Relaxed structures from a DFT study of the reaction InCH3(g) → InCH3* (adsorption of a growth species) on clean Si(001)-2×1, with its top layer of Ge

They can include metastable forms, forms that only their symmetry keeps from distorting, and reference structures, such as a clean host or a free molecule. Many lattices were held, and may come from another functional. Learned potentials proposed many of the starting structures, and made any amorphous part.

A slab (1 C, 16 Ge, 35 H, 1 In and 96 Si atoms), relaxed in r2SCAN+rVV10 with the first 64 atoms held:
149
Lattice="15.3748 0 0 0 15.3748 0 0 0 27.5" pbc="T T F"
H 1.922 0.789 6
H 5.766 0.789 6
H 9.609 0.789 6
H 13.453 0.789 6
H 1.922 3.055 6
H 5.766 3.055 6
H 9.609 3.055 6
H 13.453 3.055 6
H 1.922 4.633 6
H 5.766 4.633 6
H 9.609 4.633 6
H 13.453 4.633 6
H 1.922 6.899 6
H 5.766 6.899 6
H 9.609 6.899 6
H 13.453 6.899 6
H 1.922 8.476 6
H 5.766 8.476 6
H 9.609 8.476 6
H 13.453 8.476 6
H 1.922 10.742 6
H 5.766 10.742 6
H 9.609 10.742 6
H 13.453 10.742 6
H 1.922 12.32 6
H 5.766 12.32 6
H 9.609 12.32 6
H 13.453 12.32 6
H 1.922 14.586 6
H 5.766 14.586 6
H 9.609 14.586 6
H 13.453 14.586 6
Si 1.922 1.922 6.968
Si 5.766 1.922 6.968
Si 9.609 1.922 6.968
Si 13.453 1.922 6.968
Si 1.922 5.766 6.968
Si 5.766 5.766 6.968
Si 9.609 5.766 6.968
Si 13.453 5.766 6.968
Si 1.922 9.609 6.968
Si 5.766 9.609 6.968
Si 9.609 9.609 6.968
Si 13.453 9.609 6.968
Si 1.922 13.453 6.968
Si 5.766 13.453 6.968
Si 9.609 13.453 6.968
Si 13.453 13.453 6.968
Si 0 1.922 8.327
Si 3.844 1.922 8.327
Si 7.687 1.922 8.327
Si 11.531 1.922 8.327
Si 0 5.766 8.327
Si 3.844 5.766 8.327
Si 7.687 5.766 8.327
Si 11.531 5.766 8.327
Si 0 9.609 8.327
Si 3.844 9.609 8.327
Si 7.687 9.609 8.327
Si 11.531 9.609 8.327
Si 0 13.453 8.327
Si 3.844 13.453 8.327
Si 7.687 13.453 8.327
Si 11.531 13.453 8.327
Si 3.854 0.002 9.677
Si 7.655 0.003 9.677
Si 11.55 0.001 9.685
Si 3.897 3.844 9.682
Si 7.68 3.843 9.681
Si 11.579 3.843 9.684
Si 15.358 3.844 9.689
Si 3.854 7.685 9.679
Si 7.656 7.685 9.679
Si 11.545 7.689 9.69
Si 15.312 7.69 9.691
Si 3.895 11.531 9.675
Si 7.683 11.531 9.676
Si 11.58 11.53 9.684
Si 15.344 11.531 9.683
Si 15.313 15.372 9.69
Si 1.936 11.529 10.94
Si 1.894 0.004 10.958
Si 1.948 3.843 10.962
Si 9.632 3.842 10.967
Si 1.892 7.682 10.959
Si 9.597 7.696 10.978
Si 9.635 11.525 10.963
Si 9.601 15.37 10.968
Si 5.749 0.021 11.083
Si 5.794 3.844 11.109
Si 13.471 3.845 11.126
Si 5.749 7.668 11.086
Si 13.422 7.704 11.145
Si 5.792 11.529 11.094
Si 13.467 11.532 11.134
Si 13.423 15.363 11.142
Si 1.918 1.92 12.301
Si 9.606 1.919 12.3
Si 1.919 5.765 12.302
Si 9.608 5.764 12.3
Si 1.913 9.617 12.278
Si 9.591 9.615 12.308
Si 1.911 13.442 12.277
Si 9.608 13.446 12.286
Si 5.808 13.477 12.447
Si 5.775 1.924 12.501
Si 13.435 1.92 12.525
Si 5.777 5.762 12.501
Si 13.435 5.769 12.524
Si 5.805 9.586 12.457
Si 13.421 9.634 12.562
Si 13.42 13.434 12.556
Si 3.809 9.674 13.696
Si 3.812 13.373 13.692
Si 7.782 13.536 13.724
Si 0.066 1.8 13.788
Si 7.756 1.79 13.791
Si 11.438 2.046 13.808
Si 3.782 2.053 13.778
Si 3.785 5.625 13.779
Si 11.44 5.647 13.806
Si 0.065 5.891 13.789
Si 7.76 5.894 13.79
Si 0.092 9.496 13.806
Si 7.763 9.517 13.753
Si 11.401 9.777 13.845
Si 11.402 13.291 13.839
Si 0.089 13.572 13.804
Ge 2.919 0.009 14.591
Ge 0.936 3.846 14.602
Ge 8.614 3.842 14.604
Ge 2.917 7.665 14.593
Ge 10.554 7.7 14.601
Ge 10.554 15.365 14.601
Ge 0.965 11.538 14.692
Ge 8.191 11.52 14.966
Ge 3.487 11.513 15.219
Ge 0.538 0.004 15.397
Ge 3.324 3.839 15.394
Ge 10.995 3.847 15.411
Ge 0.538 7.685 15.399
Ge 8.167 7.715 15.368
Ge 8.164 15.335 15.356
Ge 10.826 11.541 15.504
In 6.088 12.165 16.452
H 4.74 14.286 17.479
C 5.377 13.543 17.966
H 6.223 14.04 18.44
H 4.788 12.997 18.705

A slab (1 C, 16 Ge, 35 H, 1 In and 96 Si atoms), relaxed in r2SCAN+rVV10 with the first 64 atoms held:
149
Lattice="15.3748 0 0 0 15.3748 0 0 0 27.5" pbc="T T F"
H 1.922 0.789 6
H 5.766 0.789 6
H 9.609 0.789 6
H 13.453 0.789 6
H 1.922 3.055 6
H 5.766 3.055 6
H 9.609 3.055 6
H 13.453 3.055 6
H 1.922 4.633 6
H 5.766 4.633 6
H 9.609 4.633 6
H 13.453 4.633 6
H 1.922 6.899 6
H 5.766 6.899 6
H 9.609 6.899 6
H 13.453 6.899 6
H 1.922 8.476 6
H 5.766 8.476 6
H 9.609 8.476 6
H 13.453 8.476 6
H 1.922 10.742 6
H 5.766 10.742 6
H 9.609 10.742 6
H 13.453 10.742 6
H 1.922 12.32 6
H 5.766 12.32 6
H 9.609 12.32 6
H 13.453 12.32 6
H 1.922 14.586 6
H 5.766 14.586 6
H 9.609 14.586 6
H 13.453 14.586 6
Si 1.922 1.922 6.968
Si 5.766 1.922 6.968
Si 9.609 1.922 6.968
Si 13.453 1.922 6.968
Si 1.922 5.766 6.968
Si 5.766 5.766 6.968
Si 9.609 5.766 6.968
Si 13.453 5.766 6.968
Si 1.922 9.609 6.968
Si 5.766 9.609 6.968
Si 9.609 9.609 6.968
Si 13.453 9.609 6.968
Si 1.922 13.453 6.968
Si 5.766 13.453 6.968
Si 9.609 13.453 6.968
Si 13.453 13.453 6.968
Si 0 1.922 8.327
Si 3.844 1.922 8.327
Si 7.687 1.922 8.327
Si 11.531 1.922 8.327
Si 0 5.766 8.327
Si 3.844 5.766 8.327
Si 7.687 5.766 8.327
Si 11.531 5.766 8.327
Si 0 9.609 8.327
Si 3.844 9.609 8.327
Si 7.687 9.609 8.327
Si 11.531 9.609 8.327
Si 0 13.453 8.327
Si 3.844 13.453 8.327
Si 7.687 13.453 8.327
Si 11.531 13.453 8.327
Si 3.893 -0.001 9.683
Si 15.357 0 9.684
Si 3.86 3.845 9.689
Si 7.642 3.845 9.691
Si 11.532 3.845 9.693
Si 15.317 3.845 9.687
Si 3.893 7.683 9.678
Si 7.676 7.685 9.68
Si 11.59 7.681 9.676
Si 15.363 7.686 9.683
Si 3.856 11.534 9.677
Si 7.645 11.533 9.678
Si 11.564 11.541 9.667
Si 15.328 11.532 9.682
Si 7.673 15.372 9.685
Si 11.573 15.371 9.69
Si 9.642 7.658 10.947
Si 9.613 11.543 10.931
Si 1.942 0 10.961
Si 1.895 3.842 10.962
Si 9.581 3.86 10.993
Si 1.946 7.682 10.96
Si 1.903 11.529 10.962
Si 9.622 15.369 10.979
Si 5.789 0.004 11.119
Si 13.472 0.004 11.121
Si 5.747 3.851 11.127
Si 13.42 3.851 11.124
Si 5.785 7.671 11.107
Si 13.481 7.682 11.115
Si 5.742 11.536 11.1
Si 13.434 11.533 11.115
Si 9.669 9.611 12.206
Si 1.918 1.92 12.299
Si 9.604 1.919 12.308
Si 1.914 5.763 12.299
Si 9.57 5.779 12.344
Si 1.929 9.605 12.295
Si 9.592 13.431 12.313
Si 1.916 13.452 12.294
Si 5.764 1.924 12.516
Si 13.444 1.926 12.517
Si 5.782 5.769 12.537
Si 13.427 5.772 12.527
Si 5.765 9.607 12.467
Si 13.46 9.608 12.502
Si 5.748 13.45 12.507
Si 13.449 13.455 12.514
Si 7.827 9.644 13.594
Si 3.767 1.796 13.789
Si 11.447 1.812 13.798
Si 0.067 2.051 13.79
Si 7.753 2.063 13.8
Si 0.063 5.638 13.79
Si 3.769 5.888 13.781
Si 11.431 5.927 13.817
Si 11.46 9.436 13.759
Si 3.788 9.479 13.779
Si 0.08 9.734 13.784
Si 0.072 13.324 13.789
Si 7.729 13.357 13.808
Si 3.76 13.581 13.787
Si 11.449 13.591 13.797
Si 7.761 5.707 13.851
Ge 0.933 0.002 14.601
Ge 8.624 0.025 14.625
Ge 2.902 3.845 14.603
Ge 10.577 3.868 14.607
Ge 0.936 7.684 14.606
Ge 2.91 11.525 14.594
Ge 10.664 11.499 14.566
Ge 8.422 7.75 14.965
Ge 8.256 11.438 15.197
Ge 3.318 0 15.404
Ge 11.012 0.009 15.411
Ge 0.518 3.844 15.405
Ge 8.202 3.859 15.401
Ge 3.331 7.682 15.391
Ge 10.971 7.724 15.442
Ge 0.529 11.527 15.401
In 7.084 9.275 16.633
H 4.852 10.722 17.047
C 5.405 10.079 17.736
H 4.758 9.281 18.101
H 5.782 10.681 18.565

A slab (1 C, 16 Ge, 35 H, 1 In and 96 Si atoms), relaxed in r2SCAN+rVV10 with the first 64 atoms held:
149
Lattice="15.3748 0 0 0 15.3748 0 0 0 27.5" pbc="T T F"
H 1.922 0.789 6
H 5.766 0.789 6
H 9.609 0.789 6
H 13.453 0.789 6
H 1.922 3.055 6
H 5.766 3.055 6
H 9.609 3.055 6
H 13.453 3.055 6
H 1.922 4.633 6
H 5.766 4.633 6
H 9.609 4.633 6
H 13.453 4.633 6
H 1.922 6.899 6
H 5.766 6.899 6
H 9.609 6.899 6
H 13.453 6.899 6
H 1.922 8.476 6
H 5.766 8.476 6
H 9.609 8.476 6
H 13.453 8.476 6
H 1.922 10.742 6
H 5.766 10.742 6
H 9.609 10.742 6
H 13.453 10.742 6
H 1.922 12.32 6
H 5.766 12.32 6
H 9.609 12.32 6
H 13.453 12.32 6
H 1.922 14.586 6
H 5.766 14.586 6
H 9.609 14.586 6
H 13.453 14.586 6
Si 1.922 1.922 6.968
Si 5.766 1.922 6.968
Si 9.609 1.922 6.968
Si 13.453 1.922 6.968
Si 1.922 5.766 6.968
Si 5.766 5.766 6.968
Si 9.609 5.766 6.968
Si 13.453 5.766 6.968
Si 1.922 9.609 6.968
Si 5.766 9.609 6.968
Si 9.609 9.609 6.968
Si 13.453 9.609 6.968
Si 1.922 13.453 6.968
Si 5.766 13.453 6.968
Si 9.609 13.453 6.968
Si 13.453 13.453 6.968
Si 0 1.922 8.327
Si 3.844 1.922 8.327
Si 7.687 1.922 8.327
Si 11.531 1.922 8.327
Si 0 5.766 8.327
Si 3.844 5.766 8.327
Si 7.687 5.766 8.327
Si 11.531 5.766 8.327
Si 0 9.609 8.327
Si 3.844 9.609 8.327
Si 7.687 9.609 8.327
Si 11.531 9.609 8.327
Si 0 13.453 8.327
Si 3.844 13.453 8.327
Si 7.687 13.453 8.327
Si 11.531 13.453 8.327
Si 3.863 -0.001 9.684
Si 15.326 0 9.683
Si 3.903 3.844 9.686
Si 7.687 3.845 9.692
Si 11.578 3.844 9.69
Si 15.36 3.846 9.689
Si 3.854 7.686 9.683
Si 7.628 7.681 9.676
Si 11.541 7.686 9.68
Si 15.324 7.683 9.677
Si 3.891 11.532 9.683
Si 7.654 11.541 9.667
Si 11.573 11.532 9.677
Si 15.362 11.534 9.677
Si 7.647 15.371 9.691
Si 11.545 15.372 9.685
Si 9.575 7.658 10.946
Si 9.606 11.542 10.931
Si 1.903 0.003 10.959
Si 1.95 3.845 10.961
Si 9.64 3.86 10.991
Si 1.894 7.685 10.959
Si 1.941 11.531 10.96
Si 9.597 15.368 10.981
Si 5.749 0.002 11.122
Si 13.43 0.004 11.117
Si 5.8 3.849 11.124
Si 13.472 3.852 11.126
Si 5.738 7.681 11.116
Si 13.432 7.671 11.104
Si 5.785 11.532 11.116
Si 13.476 11.536 11.099
Si 9.549 9.611 12.206
Si 1.927 1.923 12.297
Si 9.617 1.92 12.307
Si 1.928 5.766 12.298
Si 9.65 5.779 12.341
Si 1.911 9.608 12.294
Si 9.63 13.429 12.314
Si 1.93 13.455 12.291
Si 5.778 1.924 12.519
Si 13.456 1.924 12.514
Si 5.79 5.77 12.526
Si 13.434 5.77 12.535
Si 5.758 9.606 12.504
Si 13.45 9.607 12.464
Si 5.774 13.452 12.516
Si 13.471 13.451 12.505
Si 11.39 9.64 13.594
Si 0.078 1.795 13.786
Si 7.774 1.803 13.799
Si 3.778 2.053 13.788
Si 11.468 2.064 13.798
Si 3.78 5.642 13.788
Si 0.071 5.889 13.777
Si 7.789 5.914 13.812
Si 7.759 9.425 13.762
Si 0.051 9.477 13.777
Si 3.76 9.735 13.781
Si 3.774 13.328 13.787
Si 11.494 13.355 13.808
Si 0.084 13.582 13.782
Si 7.775 13.578 13.801
Si 11.456 5.712 13.852
Ge 2.912 0.005 14.598
Ge 10.601 0.024 14.624
Ge 0.938 3.845 14.599
Ge 8.648 3.857 14.606
Ge 2.903 7.687 14.607
Ge 0.928 11.524 14.589
Ge 8.561 11.485 14.574
Ge 10.798 7.752 14.967
Ge 10.976 11.432 15.197
Ge 0.527 0 15.398
Ge 8.217 0.002 15.41
Ge 3.321 3.847 15.398
Ge 11.023 3.86 15.398
Ge 0.507 7.682 15.388
Ge 8.248 7.708 15.437
Ge 3.311 11.529 15.393
In 12.109 9.265 16.67
H 14.518 10.39 17.157
C 13.781 9.973 17.848
H 14.231 9.15 18.403
H 13.434 10.753 18.527
